Relaxed structures: Pm-3m TbMg(111) on C2/c CaGa4O7(100)

2 cells of TbMg(111) on 1 of CaGa4O7(100), with [10-1] along [001]; the film is strained by +4.9% and −1.8% in the plane and −0.2% along its normal. The learned potential PET-MAD placed the film on the substrate, for up to three pairs of terminations. DFT then relaxed up to 6 Å on each side of the interface, with the rest of the substrate held and the rest of the film rigid, and the same atoms of each slab alone.

The interface (6 Ca, 24 Ga, 12 Mg, 42 O and 12 Tb atoms), relaxed in r2SCAN+rVV10:
96
Lattice="5.6186 0 0 0 9.1174 0 0 0 43.2" pbc="T T F"
O 2.088 5.289 6.549
O 4.899 3.827 6.552
Ga 3.526 0.882 7.248
Ga 3.261 4.104 7.218
Ga 0.452 5.013 7.219
Ga 0.716 8.23 7.245
O 5.291 0.603 7.366
O 2.583 2.342 7.424
O 5.388 6.773 7.421
O 2.481 8.51 7.367
Ca 0.81 2.077 8.885
Ca 3.62 7.039 8.889
O 0.503 4.293 8.981
O 3.313 4.824 8.98
O 2.044 0.62 10.264
O 4.609 2.228 10.256
O 1.799 6.889 10.256
O 4.853 8.497 10.266
Ga 4.151 3.985 10.358
Ga 1.341 5.133 10.358
Ga 3.769 0.753 10.892
Ga 0.96 8.365 10.893
O 2.455 3.979 11.307
O 5.265 5.138 11.307
O 3.735 0.579 12.765
O 0.925 8.538 12.765
Ga 2.346 3.775 13.174
Ga 5.156 5.342 13.174
Ga 2.084 0.574 13.672
Ga 4.893 8.544 13.672
O 1.491 2.276 13.761
O 4.074 3.959 13.759
O 1.265 5.158 13.759
O 4.3 6.841 13.761
O 5.341 0.341 15.201
Ca 5.341 2.686 15.201
Ca 2.531 6.432 15.201
O 2.531 8.776 15.201
O 3.572 2.276 16.641
O 0.989 3.959 16.643
O 3.798 5.158 16.643
O 0.763 6.841 16.641
Ga 2.979 0.574 16.73
Ga 0.17 8.544 16.73
Ga 2.717 3.775 17.229
Ga 5.526 5.342 17.229
O 1.329 0.579 17.637
O 4.138 8.538 17.637
O 2.713 3.95 19.125
O 5.531 5.276 19.151
Ga 1.08 0.882 19.44
Ga 3.887 8.318 19.469
O 0.244 2.443 19.78
Ga 1.058 4.025 19.973
Ga 3.867 5.153 19.998
O 3.095 6.778 20.014
O 2.685 0.426 20.185
O 5.486 8.818 20.206
Ca 4.225 1.813 21.259
Ca 1.361 7.517 21.342
O 4.105 4.29 21.607
O 1.345 4.639 21.699
O 5.505 6.7 22.809
O 0.006 1.857 22.944
Ga 5.429 4.877 22.894
O 2.829 2.255 23.029
Ga 2.602 4.099 23.043
O 2.106 8.473 23.26
Ga 1.491 1.173 23.84
O 4.118 4.387 24.201
O 1.299 4.738 24.377
Tb 0.939 7.092 24.642
Ga 3.616 8.294 24.608
Tb 4.421 2.107 24.721
Mg 3.887 5.523 25.879
Mg 1.599 0.765 26.414
Tb 1.205 3.974 26.71
Tb 4.282 8.344 27.227
Mg 4.034 2.392 28.08
Mg 1.442 6.971 28.116
Tb 4.167 5.407 29.163
Tb 1.273 0.991 29.409
Mg 1.308 4.044 30.365
Mg 4.117 8.603 30.365
Tb 4.117 2.525 31.456
Tb 1.308 7.083 31.456
Mg 1.313 1.058 32.469
Mg 4.122 5.617 32.469
Tb 1.314 4.132 33.635
Tb 4.123 8.691 33.635
Mg 4.13 2.632 34.878
Mg 1.321 7.19 34.878
Tb 1.32 1.168 35.634
Tb 4.13 5.727 35.634
Mg 1.322 4.3 36.666
Mg 4.131 8.859 36.666

The strained slab of Pm-3m TbMg(111) alone (12 Mg and 12 Tb atoms), relaxed in r2SCAN+rVV10:
24
Lattice="5.6186 0 0 0 9.1174 0 0 0 25.6" pbc="T T F"
Tb 4.099 2.216 7.025
Tb 1.29 6.775 7.025
Mg 1.291 0.729 7.954
Mg 4.1 5.288 7.954
Tb 1.292 3.845 9.002
Tb 4.101 8.404 9.002
Mg 4.102 2.38 10.166
Mg 1.292 6.939 10.166
Tb 1.293 0.928 11.179
Tb 4.102 5.487 11.179
Mg 1.294 4.036 12.301
Mg 4.103 8.595 12.301
Tb 4.103 2.517 13.392
Tb 1.294 7.075 13.392
Mg 1.298 1.05 14.405
Mg 4.107 5.609 14.405
Tb 1.299 4.124 15.571
Tb 4.108 8.683 15.571
Mg 4.115 2.624 16.814
Mg 1.306 7.182 16.814
Tb 1.306 1.16 17.57
Tb 4.115 5.719 17.57
Mg 1.307 4.292 18.602
Mg 4.117 8.851 18.602

The interface (6 Ca, 24 Ga, 12 Mg, 42 O and 12 Tb atoms), relaxed in r2SCAN+rVV10:
96
Lattice="5.6186 0 0 0 9.1174 0 0 0 43.2" pbc="T T F"
O 4.899 3.827 6.534
O 2.088 5.289 6.531
Ga 3.526 0.882 7.23
Ga 3.261 4.104 7.199
Ga 0.452 5.013 7.201
Ga 0.716 8.23 7.227
O 5.291 0.603 7.348
O 2.481 8.51 7.349
O 2.583 2.342 7.405
O 5.388 6.773 7.402
Ca 0.81 2.077 8.867
Ca 3.62 7.039 8.87
O 0.503 4.293 8.963
O 3.313 4.824 8.962
O 2.044 0.62 10.246
O 4.609 2.228 10.238
O 1.799 6.889 10.238
O 4.853 8.497 10.248
Ga 4.151 3.985 10.34
Ga 1.341 5.133 10.34
Ga 3.769 0.753 10.874
Ga 0.96 8.365 10.874
O 2.455 3.979 11.289
O 5.265 5.138 11.289
O 3.735 0.579 12.747
O 0.925 8.538 12.747
Ga 2.346 3.775 13.155
Ga 5.156 5.342 13.155
Ga 2.084 0.574 13.654
O 1.491 2.276 13.743
O 4.074 3.959 13.741
O 1.265 5.158 13.741
O 4.3 6.841 13.743
Ga 4.893 8.544 13.654
O 5.341 0.341 15.183
Ca 5.341 2.686 15.183
Ca 2.531 6.432 15.183
O 2.531 8.776 15.183
O 3.572 2.276 16.623
O 0.989 3.959 16.625
O 3.798 5.158 16.625
O 0.763 6.841 16.623
Ga 2.979 0.574 16.712
Ga 0.17 8.544 16.712
Ga 2.717 3.775 17.21
Ga 5.526 5.342 17.21
O 1.329 0.579 17.619
O 4.138 8.538 17.619
O 2.6 3.995 19.057
O 5.399 5.187 19.062
Ga 1.195 0.813 19.485
Ga 4.013 8.327 19.497
O 0.292 2.332 19.933
Ga 0.945 4 19.896
Ga 3.744 5.19 19.909
O 3.092 6.852 20.042
O 2.862 0.493 20.177
O 0.046 8.681 20.228
O 4.095 4.191 21.433
O 1.298 4.945 21.45
Ca 4.281 1.78 21.501
Ca 1.505 7.477 21.727
O 2.237 2.239 22.483
O 5.09 6.85 22.573
Ga 2.434 4.021 22.689
Ga 5.255 5.045 22.674
O 5.075 2.25 23.694
Ga 1.188 1.365 23.788
O 0.967 4.528 23.929
O 3.719 4.662 23.927
O 2.449 7.252 23.986
Ga 4.403 7.501 24.202
Mg 4.114 0.988 24.88
Mg 2.298 5.521 25.018
Tb 5.119 3.774 25.429
Tb 1.389 8.323 25.614
Mg 2.043 2.292 26.983
Mg 4.461 6.823 27.071
Tb 4.741 0.951 28.18
Tb 1.727 5.472 28.232
Mg 4.577 4.032 29.064
Mg 1.9 8.588 29.067
Tb 1.837 2.542 30.278
Tb 4.646 7.101 30.278
Mg 4.646 1.022 31.369
Mg 1.837 5.581 31.369
Tb 4.65 4.121 32.456
Tb 1.84 8.68 32.456
Mg 1.847 2.663 33.519
Mg 4.656 7.222 33.519
Tb 4.661 1.196 34.695
Tb 1.851 5.755 34.695
Mg 4.668 4.305 35.731
Mg 1.859 8.864 35.731
Tb 1.857 2.821 36.662
Tb 4.667 7.38 36.662

The strained slab of Pm-3m TbMg(111) alone (12 Mg and 12 Tb atoms), relaxed in r2SCAN+rVV10:
24
Lattice="5.6186 0 0 0 9.1174 0 0 0 25.6" pbc="T T F"
Mg 4.617 0.744 6.979
Mg 1.839 5.303 6.978
Tb 4.645 3.869 8.067
Tb 1.81 8.426 8.068
Mg 1.833 2.399 8.773
Mg 4.621 6.959 8.776
Tb 4.635 0.904 10.038
Tb 1.817 5.461 10.038
Mg 4.628 3.988 11.203
Mg 1.824 8.546 11.203
Tb 1.821 2.524 12.213
Tb 4.63 7.083 12.213
Mg 4.63 1.005 13.304
Mg 1.821 5.563 13.304
Tb 4.633 4.104 14.39
Tb 1.824 8.662 14.39
Mg 1.83 2.646 15.453
Mg 4.64 7.204 15.453
Tb 4.644 1.178 16.629
Tb 1.835 5.737 16.629
Mg 4.652 4.288 17.666
Mg 1.842 8.846 17.666
Tb 1.841 2.803 18.596
Tb 4.65 7.362 18.596

The interface (6 Ca, 24 Ga, 12 Mg, 42 O and 12 Tb atoms), relaxed in r2SCAN+rVV10:
96
Lattice="5.6186 0 0 0 9.1174 0 0 0 44.8" pbc="T T F"
O 3.835 8.903 6.83
Ca 4.753 6.83 7.387
O 3.678 4.707 7.561
O 0.182 2.348 7.712
Ga 4.892 0.861 7.917
O 0.648 5.308 7.881
Ga 2.456 8.761 8.127
Ga 5.137 3.899 8.3
Ga 2.317 5.393 8.521
O 0.604 8.671 8.588
O 2.942 7.108 8.674
O 3.365 1.004 9.04
O 4.898 3.959 10.216
O 2.071 4.842 10.273
Ga 0.663 8.317 10.567
Ga 3.474 0.793 10.862
O 5.458 6.786 11.116
Ga 3.323 3.913 11.23
Ga 0.449 5.078 11.16
O 5.229 0.526 11.277
O 2.338 8.521 11.28
O 2.788 2.259 11.65
Ca 0.849 1.873 12.729
O 0.849 4.217 12.729
O 3.658 4.9 12.729
Ca 3.658 7.244 12.729
O 2.116 0.599 14.171
O 4.699 2.282 14.169
O 1.89 6.835 14.169
O 4.925 8.518 14.171
Ga 4.106 3.985 14.258
Ga 1.296 5.132 14.258
Ga 3.844 0.783 14.757
Ga 1.034 8.334 14.757
O 2.455 3.979 15.165
O 5.265 5.138 15.165
O 3.735 0.579 16.623
O 0.925 8.538 16.623
Ga 2.346 3.775 17.031
Ga 5.156 5.342 17.031
Ga 2.084 0.574 17.53
Ga 4.893 8.544 17.53
O 1.491 2.276 17.619
O 4.074 3.959 17.616
O 1.265 5.158 17.616
O 4.3 6.841 17.619
O 5.341 0.341 19.059
Ca 5.341 2.686 19.059
Ca 2.531 6.432 19.059
O 2.531 8.776 19.059
O 3.539 2.224 20.412
O 1.067 3.938 20.539
O 3.898 5.137 20.483
Ga 2.833 0.591 20.595
O 0.778 6.859 20.556
Ga 0.091 8.525 20.57
Ga 2.823 3.763 21.07
Ga 5.602 5.315 21.13
O 4.017 8.508 21.415
O 1.221 0.496 21.622
O 2.928 3.662 22.923
O 0.108 5.147 23.003
Ga 3.693 7.946 23.113
Ga 0.902 0.602 23.497
Ga 1.295 3.853 23.681
O 3.14 6.328 23.662
O 0.485 2.254 24.108
O 5.207 8.489 24.074
Ga 4.056 4.743 24.199
O 2.409 8.864 24.152
Ca 1.085 6.736 24.633
O 1.474 4.586 25.422
Tb 3.714 8.671 26.042
Tb 0.103 3.045 26.257
Mg 2.908 4.816 26.943
Mg 0.753 0.153 27.582
Tb 0.152 6.222 28.412
Tb 3.285 1.82 28.583
Mg 3.029 7.827 29.367
Mg 0.454 3.191 29.556
Tb 3.178 4.715 30.412
Tb 0.234 0.054 30.648
Mg 3.093 1.548 31.663
Mg 0.284 6.106 31.663
Tb 0.284 3.067 32.754
Tb 3.093 7.626 32.754
Mg 3.098 4.534 33.767
Mg 0.288 9.093 33.767
Tb 3.098 1.46 34.932
Tb 0.289 6.018 34.932
Mg 0.296 2.96 36.175
Mg 3.105 7.519 36.175
Tb 3.105 4.424 36.932
Tb 0.296 8.982 36.932
Mg 3.107 1.292 37.963
Mg 0.297 5.85 37.963
